Relaxed structures from a DFT study of Sb on Si's site at the perfect 60° dislocation in Si (Fd-3m)

They can include metastable forms and reference structures, such as a clean host or a free molecule. Learned potentials proposed many of the starting structures, and made any amorphous part.

The defect in the dipole's cell (SbSi575, charge -1), relaxed in r2SCAN:
576
Lattice="18.2425 -18.9558 -1.0481 21.6862 18.9558 0.6063 0 0 15.3992" pbc="T T T"
Si 23.822 -0.395 -0.181
Si 25.955 0.468 -0.176
Si 17.618 -2.762 -0.061
Si 19.844 -16.196 0.009
Si 22.119 -15.391 0.021
Si 20.046 -6.721 0.05
Si 15.469 -3.599 0.006
Si 22.09 -3.559 -0.03
Si 24.294 -2.734 -0.001
Si 15.513 -15.435 0.066
Si 15.656 -13.084 0.134
Si 22.285 -13.027 0.071
Si 24.554 -12.266 0.112
Si 17.859 -12.248 0.088
Si 17.896 -9.89 0.106
Si 24.597 -9.874 0.109
Si 20.105 -9.082 0.081
Si 13.495 -6.834 0.144
Si 26.841 -6.656 0.127
Si 15.637 -5.951 0.086
Si 22.257 -5.923 0.05
Si 11.285 -3.179 0.142
Si 13.544 -9.153 0.174
Si 26.85 -9.08 0.17
Si 29.089 -5.767 0.193
Si 29.107 -3.312 0.176
Si 11.344 -9.882 0.342
Si 10.879 -0.931 0.329
Si 31.55 -2.628 0.359
Si 9.119 -6.14 0.482
Si 38.809 -0.429 0.514
Si 32.26 -0.324 0.453
Si 34.534 0.395 0.519
Si 6.902 -6.777 0.604
Si 9.128 -3.853 0.588
Si 34.981 2.728 0.729
Si 4.966 -2.736 0.755
Si 30.813 3.843 0.896
Si 33.038 6.766 0.879
Si 5.418 -0.402 0.968
Si 7.693 0.315 1.036
Si 1.145 0.424 0.973
Si 30.821 6.13 1.001
Si 8.397 2.621 1.133
Si 28.595 9.872 1.14
Si 29.066 0.916 1.152
Si 28.655 3.165 1.337
Si 10.836 3.285 1.342
Si 10.84 5.736 1.298
Si 26.441 6.824 1.337
Si 13.09 9.04 1.324
Si 26.394 9.142 1.308
Si 24.285 13.076 1.349
Si 17.675 5.907 1.434
Si 24.297 5.947 1.398
Si 13.092 6.619 1.364
Si 19.886 6.707 1.432
Si 19.831 9.069 1.402
Si 15.34 9.848 1.377
Si 22.04 9.881 1.376
Si 15.39 12.24 1.379
Si 22.081 12.24 1.395
Si 17.657 13.011 1.415
Si 24.433 15.428 1.418
Si 15.619 2.72 1.496
Si 22.312 2.752 1.543
Si 17.827 3.542 1.515
Si 24.459 3.596 1.48
Si 17.843 15.375 1.476
Si 20.112 16.191 1.48
Si 13.967 -0.46 1.673
Si 20.536 -0.411 1.727
Si 16.106 0.384 1.662
Si 22.713 0.409 1.736
Si 27.197 -0.283 1.756
Si 18.78 -15.392 1.945
Si 18.746 -3.568 1.881
Si 25.543 -3.497 1.945
Si 14.365 -2.81 1.925
Si 20.929 -2.758 1.872
Si 16.552 -16.242 1.97
Si 18.947 -13.035 2.002
Si 21.181 -12.23 1.996
Si 21.226 -9.864 2.006
Si 16.8 -9.098 2.036
Si 23.462 -9.075 2.023
Si 16.735 -6.745 2.011
Si 23.42 -6.697 1.986
Si 18.919 -5.927 1.967
Si 25.654 -5.881 2.025
Si 12.351 -3.908 2.046
Si 27.783 -2.602 2.017
Si 14.592 -12.267 2.067
Si 14.616 -9.929 2.095
Si 27.975 -9.927 2.113
Si 30.231 -6.63 2.14
Si 12.429 -6.19 2.122
Si 32.514 -5.889 2.245
Si 10.238 -9.163 2.305
Si 32.644 -3.506 2.288
Si 34.984 -2.766 2.349
Si 31.19 0.709 2.27
Si 10.223 -6.862 2.366
Si 35.525 -0.442 2.439
Si 8.108 -2.946 2.548
Si 37.783 0.381 2.456
Si 5.852 -5.954 2.552
Si 5.919 -3.626 2.648
Si 33.982 3.606 2.67
Si 10.833 -0.898 2.775
Si 31.774 2.935 2.759
Si 34.071 5.939 2.774
Si 2.185 -0.391 2.898
Si 4.465 0.418 2.937
Si 8.555 -0.663 2.957
Si 4.96 2.75 2.994
Si 29.724 6.831 2.976
Si 29.697 9.135 3.036
Si 7.3 3.47 3.06
Si 7.424 5.859 3.093
Si 27.557 6.053 3.242
Si 9.709 6.596 3.198
Si 11.959 9.894 3.222
Si 25.304 9.943 3.227
Si 12.144 2.62 3.323
Si 14.284 5.867 3.309
Si 16.517 6.683 3.347
Si 23.188 6.736 3.319
Si 16.478 9.061 3.312
Si 23.131 9.089 3.295
Si 18.714 9.852 3.327
Si 18.763 12.219 3.338
Si 25.331 12.27 3.259
Si 20.998 13.03 3.332
Si 25.567 2.807 3.417
Si 14.392 3.485 3.386
Si 21.174 3.559 3.447
Si 27.658 3.727 3.369
Si 21.007 5.917 3.364
Si 21.177 15.388 3.394
Si 23.413 16.23 3.373
Si 12.68 0.301 3.501
Si 18.991 2.747 3.462
Si 17.215 -0.425 3.629
Si 19.378 0.401 3.622
Si 23.93 -0.385 3.681
Si 26.098 0.497 3.682
Si 22.104 -3.552 3.813
Si 17.622 -2.768 3.794
Si 24.32 -2.735 3.836
Si 19.843 -16.192 3.859
Si 15.495 -15.435 3.901
Si 22.116 -15.383 3.87
Si 22.284 -13.021 3.919
Si 17.857 -12.249 3.935
Si 20.106 -9.081 3.929
Si 20.049 -6.717 3.896
Si 15.636 -5.958 3.941
Si 22.261 -5.918 3.896
Si 15.477 -3.604 3.85
Si 11.208 -2.999 3.856
Si 15.649 -13.081 3.971
Si 24.552 -12.26 3.958
Si 17.895 -9.89 3.954
Si 24.598 -9.87 3.956
Si 26.85 -9.076 4.016
Si 13.507 -6.874 4.049
Si 26.842 -6.652 3.97
Si 29.088 -5.766 4.031
Si 29.091 -3.315 3.978
Si 13.547 -9.185 4.053
Si 11.34 -9.907 4.197
Si 31.512 -2.641 4.191
Si 32.084 -0.308 4.209
Si 9.128 -6.094 4.319
Si 34.427 0.403 4.324
Si 6.912 -6.75 4.445
Si 9.12 -3.794 4.413
Si 38.816 -0.436 4.367
Si 4.995 -2.737 4.622
Si 34.954 2.727 4.561
Si 33.028 6.739 4.736
Si 1.13 0.43 4.816
Si 30.821 3.783 4.768
Si 5.521 -0.414 4.859
Si 30.812 6.083 4.862
Si 7.865 0.294 4.974
Si 8.431 2.628 4.993
Si 28.598 9.897 4.985
Si 26.43 6.862 5.132
Si 26.391 9.174 5.128
Si 10.851 3.294 5.2
Si 10.846 5.744 5.151
Si 24.297 5.954 5.238
Si 13.094 6.629 5.212
Si 13.086 9.053 5.166
Si 15.338 9.851 5.227
Si 22.041 9.881 5.229
Si 15.386 12.241 5.225
Si 22.084 12.24 5.248
Si 24.292 13.072 5.211
Si 15.609 2.719 5.343
Si 28.732 2.987 5.322
Si 24.448 3.601 5.323
Si 17.672 5.903 5.286
Si 19.884 6.703 5.285
Si 19.832 9.067 5.253
Si 17.654 13.009 5.264
Si 17.827 15.371 5.313
Si 24.454 15.427 5.282
Si 20.099 16.186 5.324
Si 22.304 2.758 5.384
Si 17.824 3.536 5.366
Si 13.835 -0.505 5.497
Si 16.003 0.372 5.497
Si 22.71 0.414 5.545
Si 20.546 -0.411 5.555
Si 18.75 -3.572 5.73
Si 20.93 -2.759 5.712
Si 27.257 -0.309 5.674
Si 16.536 -16.238 5.811
Si 18.771 -15.396 5.793
Si 21.178 -12.233 5.847
Si 23.416 -6.702 5.834
Si 18.926 -5.929 5.817
Si 12.28 -3.739 5.81
Si 25.538 -3.507 5.79
Si 14.368 -2.814 5.763
Si 27.784 -2.634 5.838
Si 18.942 -13.038 5.851
Si 14.61 -12.281 5.922
Si 21.223 -9.867 5.855
Si 16.805 -9.097 5.886
Si 23.46 -9.081 5.872
Si 16.743 -6.743 5.861
Si 12.381 -6.064 5.938
Si 25.649 -5.89 5.871
Si 14.634 -9.954 5.954
Si 27.976 -9.921 5.959
Si 30.231 -6.622 5.982
Si 10.241 -9.145 6.145
Si 32.513 -5.878 6.091
Si 32.644 -3.49 6.122
Si 10.214 -6.841 6.206
Si 34.984 -2.76 6.19
Si 35.484 -0.429 6.245
Si 31.389 0.651 6.223
Si 37.762 0.385 6.285
Si 5.869 -5.95 6.408
Si 8.17 -2.946 6.423
Si 29.109 0.885 6.401
Si 5.963 -3.618 6.513
Si 34.026 3.614 6.533
Si 31.835 2.935 6.632
Si 34.088 5.943 6.629
Si 2.165 -0.387 6.726
Si 4.426 0.431 6.745
Si 4.961 2.756 6.835
Si 29.716 6.852 6.815
Si 8.756 -0.721 6.915
Si 7.3 3.486 6.9
Si 7.423 5.87 6.938
Si 29.701 9.153 6.876
Si 9.709 6.604 7.046
Si 27.587 3.897 7.132
Si 27.51 6.179 7.059
Si 23.137 9.088 7.146
Si 11.96 9.9 7.07
Si 25.321 9.918 7.087
Si 25.348 12.256 7.115
Si 12.146 2.589 7.18
Si 25.562 2.818 7.247
Si 14.388 3.475 7.237
Si 14.281 5.859 7.156
Si 21.015 5.915 7.214
Si 16.513 6.678 7.196
Si 23.199 6.735 7.17
Si 16.476 9.057 7.158
Si 18.711 9.85 7.176
Si 18.76 12.216 7.185
Si 20.993 13.027 7.18
Si 21.169 15.385 7.234
Si 23.397 16.235 7.211
Si 18.996 2.746 7.312
Si 21.18 3.556 7.3
Si 17.215 -0.421 7.445
Si 12.743 0.274 7.426
Si 23.817 -0.393 7.512
Si 19.392 0.399 7.452
Si 25.949 0.471 7.48
Si 17.619 -2.762 7.637
Si 19.844 -16.195 7.707
Si 22.119 -15.391 7.72
Si 20.046 -6.721 7.748
Si 22.257 -5.923 7.745
Si 15.469 -3.599 7.705
Si 22.086 -3.56 7.657
Si 24.288 -2.734 7.663
Si 15.512 -15.435 7.765
Si 15.655 -13.085 7.833
Si 22.285 -13.027 7.769
Si 24.554 -12.266 7.81
Si 17.859 -12.248 7.786
Si 17.896 -9.89 7.804
Si 24.597 -9.874 7.806
Si 20.105 -9.083 7.78
Si 13.495 -6.834 7.844
Si 26.841 -6.656 7.815
Si 15.637 -5.951 7.785
Si 29.108 -3.311 7.798
Si 11.285 -3.179 7.843
Si 13.544 -9.152 7.873
Si 26.85 -9.08 7.865
Si 29.088 -5.767 7.88
Si 11.344 -9.882 8.041
Si 31.549 -2.626 8.047
Si 10.879 -0.931 8.029
Si 32.257 -0.322 8.145
Si 9.119 -6.14 8.182
Si 38.81 -0.428 8.208
Si 34.533 0.395 8.214
Si 6.902 -6.777 8.304
Si 9.129 -3.853 8.288
Si 34.98 2.728 8.427
Si 4.967 -2.736 8.455
Si 30.814 3.845 8.591
Si 33.039 6.767 8.577
Si 5.418 -0.402 8.667
Si 7.694 0.315 8.735
Si 1.145 0.424 8.67
Si 30.821 6.131 8.699
Si 29.065 0.921 8.846
Si 8.398 2.621 8.832
Si 28.595 9.872 8.84
Si 28.657 3.169 9.037
Si 10.836 3.285 9.041
Si 10.84 5.737 8.995
Si 26.442 6.823 9.037
Si 13.09 9.041 9.006
Si 26.394 9.142 9.008
Si 24.285 13.076 9.048
Si 17.675 5.906 9.133
Si 24.298 5.943 9.096
Si 13.092 6.62 9.057
Si 19.886 6.706 9.131
Si 19.831 9.068 9.101
Si 15.339 9.849 9.073
Si 22.04 9.88 9.076
Si 15.389 12.242 9.068
Si 22.081 12.239 9.094
Si 17.656 13.012 9.111
Si 24.434 15.428 9.117
Si 15.619 2.72 9.195
Si 22.312 2.753 9.242
Si 17.828 3.542 9.215
Si 24.461 3.591 9.175
Si 17.842 15.376 9.151
Si 20.112 16.191 9.17
Si 13.968 -0.46 9.373
Si 20.534 -0.411 9.425
Si 27.163 -0.231 9.429
Si 16.108 0.384 9.362
Si 22.71 0.411 9.43
Si 27.673 -2.553 9.527
Si 18.783 -15.392 9.644
Si 18.748 -3.568 9.579
Si 25.487 -3.509 9.623
Si 14.366 -2.811 9.625
Si 20.932 -2.758 9.566
Si 16.556 -16.24 9.667
Si 18.948 -13.034 9.7
Si 21.181 -12.231 9.695
Si 21.224 -9.866 9.704
Si 16.8 -9.098 9.735
Si 23.46 -9.08 9.721
Si 16.735 -6.745 9.711
Si 23.414 -6.702 9.683
Si 18.919 -5.927 9.666
Si 25.649 -5.892 9.713
Si 12.352 -3.908 9.746
Si 14.593 -12.266 9.766
Si 14.617 -9.928 9.794
Si 27.973 -9.933 9.807
Si 30.246 -6.66 9.806
Si 12.43 -6.19 9.822
Si 32.523 -5.899 9.946
Si 32.692 -3.516 9.945
Si 10.238 -9.163 10.005
Si 35.017 -2.766 10.038
Si 31.192 0.712 9.963
Si 10.223 -6.862 10.066
Si 35.536 -0.438 10.13
Si 8.108 -2.946 10.248
Si 37.791 0.383 10.152
Si 5.852 -5.954 10.252
Si 5.918 -3.625 10.348
Si 33.983 3.608 10.369
Si 10.833 -0.898 10.475
Si 31.773 2.939 10.458
Si 34.071 5.94 10.473
Si 2.184 -0.391 10.597
Si 4.464 0.418 10.636
Si 8.554 -0.663 10.656
Si 4.96 2.749 10.693
Si 29.724 6.83 10.676
Si 29.697 9.134 10.736
Si 7.299 3.469 10.759
Si 7.423 5.857 10.791
Si 27.557 6.053 10.943
Si 9.708 6.592 10.896
Si 11.965 9.871 10.913
Si 25.304 9.943 10.927
Si 12.144 2.62 11.021
Si 14.284 5.867 11.005
Si 16.517 6.682 11.045
Si 23.19 6.733 11.019
Si 16.478 9.06 11.008
Si 23.131 9.087 10.995
Si 18.714 9.852 11.025
Si 18.764 12.218 11.034
Si 25.33 12.27 10.959
Si 20.998 13.03 11.03
Si 25.566 2.81 11.119
Si 14.392 3.486 11.084
Si 21.175 3.559 11.147
Si 27.659 3.727 11.069
Si 21.007 5.917 11.063
Si 21.175 15.388 11.088
Si 23.41 16.231 11.07
Si 12.681 0.301 11.2
Si 18.992 2.747 11.162
Si 17.217 -0.425 11.33
Si 19.38 0.4 11.322
Si 23.917 -0.382 11.381
Si 26.082 0.498 11.385
Si 22.098 -3.553 11.514
Si 17.626 -2.768 11.494
Si 24.309 -2.729 11.536
Si 19.843 -16.193 11.559
Si 15.508 -15.426 11.6
Si 22.115 -15.386 11.57
Si 22.281 -13.025 11.619
Si 17.861 -12.246 11.634
Si 20.107 -9.08 11.628
Si 20.048 -6.717 11.595
Si 15.637 -5.958 11.64
Si 22.261 -5.919 11.596
Si 15.48 -3.604 11.55
Si 11.208 -2.999 11.556
Si 15.654 -13.074 11.671
Si 24.548 -12.269 11.658
Si 17.897 -9.888 11.653
Si 24.587 -9.883 11.655
Si 26.84 -9.104 11.716
Si 13.508 -6.874 11.748
Si 26.804 -6.687 11.671
Si 29.087 -5.954 11.736
Sb 29.121 -3.288 11.658
Si 13.548 -9.185 11.753
Si 11.341 -9.907 11.897
Si 31.758 -2.583 11.902
Si 32.137 -0.244 11.91
Si 9.127 -6.094 12.019
Si 34.471 0.428 12.025
Si 6.911 -6.75 12.145
Si 9.12 -3.794 12.112
Si 38.818 -0.436 12.066
Si 4.992 -2.737 12.321
Si 34.97 2.746 12.261
Si 33.029 6.739 12.436
Si 1.13 0.43 12.516
Si 30.82 3.784 12.47
Si 5.519 -0.414 12.558
Si 30.812 6.084 12.562
Si 7.864 0.294 12.674
Si 8.43 2.627 12.693
Si 28.597 9.896 12.684
Si 26.429 6.862 12.832
Si 26.391 9.174 12.828
Si 10.85 3.293 12.899
Si 10.846 5.742 12.85
Si 24.298 5.951 12.94
Si 13.095 6.624 12.911
Si 13.09 9.046 12.866
Si 15.341 9.845 12.926
Si 22.041 9.881 12.928
Si 15.395 12.234 12.925
Si 22.083 12.241 12.947
Si 24.291 13.072 12.91
Si 15.609 2.72 13.043
Si 28.732 2.989 13.024
Si 24.45 3.597 13.031
Si 17.672 5.903 12.985
Si 19.884 6.703 12.985
Si 19.831 9.068 12.953
Si 17.66 13.005 12.963
Si 17.838 15.366 13.013
Si 24.449 15.428 12.981
Si 20.106 16.186 13.023
Si 22.304 2.758 13.085
Si 17.824 3.536 13.066
Si 13.835 -0.505 13.196
Si 16.003 0.373 13.197
Si 20.547 -0.412 13.258
Si 22.71 0.415 13.252
Si 18.753 -3.571 13.432
Si 20.935 -2.758 13.419
Si 27.24 -0.275 13.394
Si 16.539 -16.236 13.512
Si 18.774 -15.395 13.493
Si 21.178 -12.234 13.547
Si 23.411 -6.705 13.536
Si 18.927 -5.929 13.517
Si 12.281 -3.739 13.509
Si 25.497 -3.518 13.506
Si 14.368 -2.814 13.462
Si 18.943 -13.038 13.551
Si 14.611 -12.28 13.622
Si 21.221 -9.868 13.556
Si 16.806 -9.096 13.586
Si 23.458 -9.084 13.573
Si 16.744 -6.742 13.561
Si 12.381 -6.065 13.638
Si 25.646 -5.899 13.583
Si 14.634 -9.953 13.654
Si 27.974 -9.928 13.665
Si 30.246 -6.655 13.718
Si 27.694 -2.587 13.7
Si 10.241 -9.145 13.845
Si 32.526 -5.89 13.792
Si 10.214 -6.841 13.905
Si 32.698 -3.504 13.872
Si 35.019 -2.761 13.901
Si 31.397 0.655 13.934
Si 35.495 -0.425 13.953
Si 37.77 0.386 13.987
Si 5.869 -5.949 14.108
Si 8.168 -2.946 14.122
Si 29.115 0.888 14.104
Si 5.961 -3.617 14.212
Si 34.029 3.617 14.235
Si 31.836 2.941 14.335
Si 34.089 5.945 14.33
Si 2.163 -0.387 14.427
Si 4.424 0.43 14.446
Si 4.96 2.755 14.535
Si 29.716 6.851 14.515
Si 8.755 -0.721 14.614
Si 7.3 3.484 14.6
Si 7.422 5.867 14.639
Si 29.701 9.152 14.576
Si 9.708 6.598 14.748
Si 27.585 3.896 14.835
Si 27.509 6.179 14.759
Si 23.137 9.089 14.846
Si 11.966 9.875 14.779
Si 25.321 9.918 14.786
Si 25.348 12.256 14.815
Si 12.146 2.589 14.88
Si 14.387 3.476 14.937
Si 14.28 5.86 14.859
Si 21.015 5.915 14.914
Si 16.513 6.677 14.896
Si 23.198 6.736 14.87
Si 16.476 9.055 14.861
Si 18.711 9.85 14.876
Si 18.761 12.215 14.887
Si 20.993 13.027 14.881
Si 21.166 15.385 14.938
Si 23.395 16.236 14.913
Si 18.995 2.746 15.012
Si 25.563 2.814 14.96
Si 21.18 3.556 15.001
Si 17.215 -0.42 15.145
Si 12.743 0.274 15.125
Si 19.392 0.399 15.154
